Relaxed crystal structures

BiSeCl (Pnma), relaxed in r2SCAN+rVV10:
{"group": "Pnma", "cell": {"a": 7.135, "b": 4.02, "c": 11.671}, "sites": [["Bi", "4c", 0.1353, 0.25, 0.1257], ["Se", "4c", 0.7775, 0.25, 0.0356], ["Cl", "4c", 0.5422, 0.25, 0.7732]]}

CuSe2Cl (P21), relaxed in r2SCAN+rVV10:
{"group": "P2_1", "cell": {"a": 7.638, "b": 4.777, "c": 5.543, "beta": 105.04}, "sites": [["Cu", "2a", 0.1767, 0.166, 0.0019], ["Se", "2a", 0.3995, 0.4989, 0.1908], ["Se", "2a", 0.3222, 0.8253, 0.8172], ["Cl", "2a", 0.0414, 0.9314, 0.2624]]}

CuSe2Cl (I212121), relaxed in r2SCAN+rVV10:
{"group": "I2_12_12_1", "cell": {"a": 4.907, "b": 7.574, "c": 10.503}, "sites": [["Cu", "4b", 0.25, 0.0757, 0], ["Se", "8d", 0.0772, 0.3907, 0.4064], ["Cl", "4c", 0, 0.25, 0.8661]]}
